Relaxed surfaces of SnTe2Pb (P21/m)

Miller indices refer to the conventional cell with roughly a = 12.3 Å, b = 4.5 Å, c = 4.7 Å, beta = 90.3°. A slab's termination, or an adsorbate's site, needn't be the most stable one. Unless it was free, the lattice is the bulk crystal's, which may come from another functional.

A (100) slab (2 Pb, 2 Sn and 4 Te atoms), relaxed in r2SCAN+rVV10 with the first 4 atoms held:
8
Lattice="4.5503 0 0 0 4.6614 0 0 0 23.796" pbc="T T F"
Te 1.138 2.1 10.215
Sn 3.413 4.082 10.345
Sn 1.138 0.355 13.451
Te 3.413 2.338 13.581
Pb 1.138 1.851 7.257
Te 3.413 4.369 7.404
Te 1.138 0.068 16.392
Pb 3.413 2.586 16.539

A (311) slab (8 Pb, 8 Sn and 16 Te atoms), relaxed in r2SCAN+rVV10 with the first 8 atoms held:
32
Lattice="6.5142 0 0 2.9413 15.9285 0 0 0 24.4702" pbc="T T F"
Sn 3.715 7.362 11.658
Te 7.222 7.109 11.769
Te 8.93 14.863 11.9
Pb 5.831 14.921 12.141
Pb 3.858 2.846 12.329
Te 0.759 2.903 12.57
Te 2.467 10.658 12.701
Sn 5.974 10.405 12.812
Te 7.223 6.896 7.387
Pb 3.811 6.773 7.464
Te 8.941 14.536 7.642
Sn 5.958 14.538 7.929
Te 3.995 9.137 9.216
Sn 6.998 8.975 9.416
Te 2.771 1.009 9.529
Pb 6.203 0.889 9.576
Pb 7.163 4.875 9.752
Te 3.97 4.968 9.934
Sn 2.671 12.646 9.951
Te 5.702 12.597 10.155
Te 3.987 5.17 14.316
Sn 7.019 5.121 14.519
Te 5.72 12.799 14.536
Pb 2.526 12.891 14.719
Te 3.977 0.829 14.941
Pb 0.545 0.95 14.894
Sn 2.692 8.791 15.055
Te 5.694 8.629 15.254
Sn 3.731 3.229 16.541
Te 0.748 3.231 16.828
Pb 5.878 10.994 17.006
Te 2.466 10.871 17.083

A (31-1) slab (8 Pb, 8 Sn and 16 Te atoms), relaxed in r2SCAN+rVV10 with the first 8 atoms held:
32
Lattice="6.5142 0 0 -3.1018 15.8321 0 0 0 24.6235" pbc="T T F"
Pb 0.837 15.451 11.754
Te -2.263 15.699 11.756
Te -0.474 7.859 11.991
Sn 3.033 7.905 12.264
Sn 3.953 4.053 12.36
Te 0.945 4.099 12.632
Te -0.368 12.091 12.867
Pb 3.047 12.339 12.87
Te 0.881 0.252 7.432
Sn 3.866 0.174 7.581
Te -0.387 8.123 7.714
Pb 3.053 8.305 7.962
Te 1.024 13.591 9.146
Pb -2.39 13.786 9.324
Sn -0.166 5.985 9.721
Te 2.796 5.972 9.745
Sn 0.657 2.078 9.806
Te 4.128 2.026 9.892
Pb -0.256 10.179 10.032
Te 2.873 10.227 10.359
Te 4.112 1.73 14.265
Pb 0.727 1.778 14.591
Te 2.857 9.931 14.731
Sn -0.186 9.879 14.818
Sn 0.637 5.973 14.903
Te 4.19 5.986 14.879
Pb -0.24 14.004 15.299
Te 2.86 14.199 15.478
Pb 3.932 3.653 16.662
Te 0.858 3.835 16.91
Sn 3.12 11.784 17.043
Te -0.41 11.705 17.191

A (211) slab (8 Pb, 8 Sn and 16 Te atoms), relaxed in r2SCAN+rVV10 with the first 12 atoms held:
32
Lattice="6.5142 0 0 -0.2373 14.149 0 0 0 25.6709" pbc="T T F"
Pb 3.858 4.436 11.139
Te 5.989 0.512 11.424
Te 0.759 4.537 11.366
Pb 2.89 0.613 11.651
Sn 0.537 7.24 12.544
Te 4.043 7.011 12.698
Te 5.803 10.67 12.973
Sn 2.795 10.442 13.127
Pb 0.68 2.919 14.02
Te 4.094 3.02 14.247
Te 2.573 13.145 14.305
Pb 5.988 13.245 14.532
Te 5.73 13.535 7.288
Sn 2.739 13.624 7.562
Te 4.085 6.049 8.478
Pb 0.684 5.792 8.558
Te 2.746 2.123 8.686
Pb 6.172 1.976 8.751
Te 0.856 8.474 9.805
Sn 5.978 12.115 9.921
Sn 3.862 8.458 10.084
Te 2.495 12.15 10.127
Te 0.837 5.531 15.544
Sn 5.984 9.223 15.587
Sn 3.868 5.566 15.75
Te 2.476 9.207 15.866
Pb 3.911 1.557 16.92
Te 0.824 1.409 16.985
Pb 2.648 11.889 17.113
Te 5.761 11.632 17.193
Sn 0.593 4.057 18.109
Te 4.117 4.146 18.383

A (21-1) slab (8 Pb, 8 Sn and 16 Te atoms), relaxed in r2SCAN+rVV10 with the first 12 atoms held:
32
Lattice="6.5142 0 0 0.0768 14.0767 0 0 0 25.5722" pbc="T T F"
Sn 0.617 1.074 11.033
Te 4.124 1.07 11.309
Te 2.705 4.883 11.367
Sn 6.211 4.879 11.643
Pb 4.015 12.391 12.522
Te 0.916 12.634 12.57
Te 2.811 8.884 13.002
Pb 6.226 9.127 13.05
Sn 3.953 2.562 13.929
Te 0.945 2.558 14.205
Te 6.04 6.372 14.263
Sn 3.033 6.367 14.539
Te 2.765 5.958 7.194
Pb 6.193 6.064 7.451
Te 0.954 13.706 8.427
Sn 3.914 13.856 8.602
Te 5.951 3.441 8.739
Sn 2.992 3.507 8.758
Te 4.227 11.142 9.607
Pb 2.911 7.529 9.873
Pb 0.812 11.118 9.893
Te 6.025 7.467 10.182
Te 4.215 14.051 15.39
Pb 2.915 10.4 15.679
Pb 0.815 13.989 15.699
Te 6.014 10.376 15.965
Sn 0.658 3.934 16.814
Te 4.213 4 16.833
Sn 6.327 7.662 16.97
Te 2.773 7.812 17.145
Pb 3.97 1.377 18.121
Te 0.885 1.483 18.378

A (10-1) slab (6 Pb, 6 Sn and 12 Te atoms), relaxed in r2SCAN+rVV10:
24
Lattice="4.5503 0 0 0 13.3212 0 0 0 27.745" pbc="T T F"
Sn 1.138 10.794 7.83
Pb 3.413 5.825 8.311
Te 3.413 2.732 8.452
Te 3.413 9.278 8.952
Te 1.138 12.694 10.086
Te 1.138 5.97 10.309
Pb 1.138 2.504 10.423
Sn 1.138 8.67 11.613
Sn 3.413 11.704 11.778
Pb 3.413 4.72 12.733
Te 3.413 1.065 13.011
Te 3.413 7.714 13.338
Te 1.138 10.969 14.407
Te 1.138 4.297 14.734
Pb 1.138 0.641 15.012
Sn 1.138 6.979 15.967
Sn 3.413 10.013 16.132
Pb 3.413 2.858 17.322
Te 3.413 12.713 17.436
Te 3.413 5.989 17.659
Te 1.138 9.405 18.793
Te 1.138 2.63 19.293
Pb 1.138 12.858 19.434
Sn 3.413 7.889 19.915

A (011) slab (8 Pb, 8 Sn and 16 Te atoms), relaxed in r2SCAN+rVV10 with the first 10 atoms held:
32
Lattice="6.5142 0 0 -0.0802 12.5206 0 0 0 26.4889" pbc="T T F"
Te 0.865 10.782 10.709
Te 6.04 1.616 12.524
Te 2.811 4.426 12.568
Pb 6.226 4.62 12.724
Sn 3.033 1.484 12.767
Sn 0.694 10.894 13.722
Pb 4.015 7.758 13.765
Te 0.916 7.952 13.92
Te 4.2 10.762 13.965
Te 2.862 1.596 15.78
Te 0.909 8.068 7.312
Pb 4.043 7.887 7.527
Te 4.173 10.849 7.452
Sn 0.639 10.931 7.721
Te 6.116 4.545 9.433
Te 2.796 1.567 9.508
Pb 3.067 4.529 9.544
Sn 6.382 1.633 9.592
Pb 0.735 7.701 10.363
Sn 3.887 11.013 10.419
Te 4.126 7.991 10.569
Te 6.115 4.387 15.92
Sn 6.353 1.365 16.069
Pb 2.991 4.677 16.126
Pb 0.659 7.849 16.945
Sn 3.859 10.745 16.896
Te 0.93 10.811 16.98
Te 4.125 7.833 17.056
Sn 3.087 1.447 18.768
Te 6.068 1.529 19.037
Pb 6.197 4.491 18.962
Te 2.818 4.31 19.177

A (100) slab (2 Pb, 2 Sn and 4 Te atoms), relaxed in r2SCAN+rVV10 with the first 4 atoms held:
8
Lattice="4.5503 0 0 0 4.6614 0 0 0 23.8351" pbc="T T F"
Te 1.138 0.045 10.151
Pb 3.413 2.596 10.345
Pb 1.138 1.729 13.49
Te 3.413 4.28 13.684
Sn 1.138 0.349 7.262
Te 3.413 2.357 7.329
Te 1.138 1.968 16.506
Sn 3.413 3.976 16.573

A (21-1) slab (8 Pb, 8 Sn and 16 Te atoms), relaxed in r2SCAN+rVV10 with the first 12 atoms held:
32
Lattice="6.5142 0 0 0.0768 14.0767 0 0 0 26.6142" pbc="T T F"
Pb 0.68 10.903 11.595
Te 4.094 11.146 11.643
Te 5.989 7.395 12.075
Pb 2.89 7.639 12.123
Sn 0.617 1.074 13.002
Te 4.124 1.07 13.278
Te 2.705 4.883 13.336
Sn 6.211 4.879 13.612
Pb 4.015 12.391 14.491
Te 0.916 12.634 14.539
Te 2.811 8.884 14.971
Pb 6.226 9.127 15.019
Te 4.129 12.265 7.482
Sn 0.594 12.195 7.606
Te 0.86 9.546 8.751
Pb 3.941 9.638 8.909
Te 2.843 6.031 9.263
Pb 6.318 6.068 9.345
Sn 3.898 13.69 10.119
Te 0.864 13.616 10.193
Sn 3.072 3.515 10.723
Te 6.016 3.455 10.797
Te 0.812 2.498 15.818
Sn 3.757 2.438 15.891
Te 6.041 6.414 16.422
Sn 3.007 6.34 16.496
Pb 0.587 13.961 17.269
Te 4.062 13.999 17.352
Pb 2.964 10.391 17.705
Te 6.045 10.484 17.864
Sn 6.311 7.835 19.009
Te 2.776 7.765 19.132

A (12-1) slab (12 Pb, 12 Sn and 24 Te atoms), relaxed in r2SCAN+rVV10 with the first 18 atoms held:
48
Lattice="10.374 0 0 4.0883 12.6784 0 0 0 26.1082" pbc="T T F"
Te 9.569 10.043 10.822
Te 0.507 0.705 11.248
Te 12.627 7.104 11.406
Pb 11.114 3.69 11.609
Sn 12.348 9.986 12.003
Sn 3.913 0.439 12.086
Pb 5.147 6.735 12.48
Te 3.634 3.322 12.684
Te 5.38 9.721 12.841
Te 6.692 0.383 13.267
Te 8.438 6.782 13.425
Pb 6.925 3.368 13.628
Sn 8.159 9.665 14.022
Sn 10.098 0.117 14.106
Pb 11.332 6.414 14.499
Te 9.819 3 14.703
Te 11.565 9.399 14.86
Te 2.503 0.061 15.287
Te 8.843 1.237 7.212
Te 10.48 7.682 7.329
Pb 9.002 4.159 7.758
Sn 10.767 10.437 8.152
Sn 1.208 0.918 8.365
Pb 2.934 7.322 8.44
Te 1.531 3.872 8.549
Te 13.674 10.306 8.884
Te 4.727 0.935 9.256
Te 6.319 7.249 9.43
Pb 4.672 3.836 9.833
Sn 7.803 0.756 9.953
Sn 6.13 10.07 10.021
Pb 9.311 7.091 10.159
Te 7.8 3.657 10.553
Te 4.271 6.447 15.555
Pb 2.761 3.013 15.949
Sn 5.942 0.034 16.088
Sn 4.269 9.348 16.155
Pb 7.4 6.268 16.275
Te 5.753 2.855 16.678
Te 7.345 9.169 16.852
Te 12.86 12.476 17.225
Te 10.541 6.232 17.56
Pb 9.138 2.782 17.669
Sn 10.864 9.186 17.743
Sn 5.393 12.345 17.956
Pb 3.07 5.945 18.35
Te 1.592 2.422 18.779
Te 3.229 8.867 18.896

A (11-1) slab (8 Pb, 8 Sn and 16 Te atoms), relaxed in r2SCAN+rVV10 with the first 16 atoms held:
32
Lattice="6.5142 0 0 3.2554 12.9173 0 0 0 25.3354" pbc="T T F"
Sn 3.872 12.734 10.366
Te 7.379 12.667 10.634
Te 5.989 6.185 10.88
Pb 2.89 6.411 10.981
Pb 7.194 9.71 11.198
Te 4.094 9.937 11.3
Te 2.705 3.454 11.545
Sn 6.211 3.388 11.813
Sn 3.953 0.618 13.522
Te 0.945 0.551 13.79
Te 2.811 6.986 14.036
Pb 6.226 7.212 14.137
Pb 4.015 10.511 14.354
Te 7.43 10.738 14.456
Te 6.04 4.255 14.701
Sn 3.033 4.189 14.969
Te 4.128 11.899 7.508
Sn 7.085 12.029 7.713
Te 2.8 5.5 7.811
Pb 6.274 5.52 7.907
Te 7.398 9.151 8.121
Pb 3.961 9.031 8.322
Sn 3.036 2.749 8.68
Te 5.982 2.654 8.68
Sn 0.614 1.257 16.655
Te 4.182 1.351 16.655
Pb 2.944 7.892 17.013
Te 6.021 7.772 17.214
Pb 7.145 11.402 17.429
Te 4.105 11.423 17.524
Sn 6.334 4.894 17.622
Te 2.777 5.023 17.828

A (031) slab (16 Pb, 16 Sn and 32 Te atoms), relaxed in r2SCAN+rVV10 with the first 24 atoms held:
64
Lattice="12.5209 0 0 0.1252 14.7054 0 0 0 25.1545" pbc="T T F"
Pb 7.857 4.376 10.644
Sn 11.056 11.787 10.625
Te 10.86 4.104 10.733
Te 8.113 11.517 10.713
Te 1.744 8.985 11.537
Sn 1.548 1.302 11.644
Te 4.492 1.572 11.557
Pb 4.747 8.713 11.625
Sn 11.014 7.354 12.068
Pb 7.941 14.648 12.087
Te 8.071 7.084 12.156
Te 10.943 14.377 12.175
Te 1.703 4.553 12.979
Te 4.575 11.845 12.999
Pb 4.705 4.281 13.068
Sn 1.632 11.575 13.087
Sn 10.972 2.922 13.51
Pb 7.899 10.216 13.529
Te 8.029 2.652 13.598
Te 10.902 9.944 13.618
Te 1.661 0.12 14.422
Te 4.533 7.413 14.441
Sn 1.59 7.143 14.529
Pb 4.789 14.554 14.51
Te 4.524 0.083 7.19
Te 1.727 7.467 7.283
Pb 4.685 7.517 7.444
Sn 1.667 0.308 7.578
Te 7.966 5.64 7.825
Te 10.983 12.959 7.912
Pb 8.035 13.07 8.036
Sn 10.824 5.723 8.184
Pb 4.696 2.737 8.707
Te 1.696 3.069 8.699
Te 4.726 10.314 8.672
Sn 1.757 10.048 8.753
Te 7.995 1.157 9.217
Te 10.96 8.472 9.289
Pb 7.953 8.387 9.382
Sn 10.912 0.913 9.455
Sn 1.65 5.951 9.873
Pb 4.752 13.318 9.906
Te 4.565 5.994 10.088
Te 1.762 13.429 10.111
Te 10.884 5.5 15.044
Te 8.081 12.935 15.066
Pb 7.894 5.611 15.248
Sn 10.996 12.978 15.282
Sn 1.608 3.311 15.699
Pb 4.693 10.542 15.773
Te 4.526 3.067 15.937
Te 1.686 10.457 15.866
Pb 7.825 1.487 16.447
Sn 10.889 8.881 16.402
Te 10.825 1.155 16.455
Te 7.92 8.615 16.482
Sn 1.823 13.206 16.971
Pb 4.611 5.859 17.119
Te 1.663 5.97 17.242
Te 4.68 13.29 17.33
Sn 10.854 3.916 17.576
Pb 7.961 11.412 17.71
Te 10.919 11.462 17.871
Te 7.997 4.141 17.965
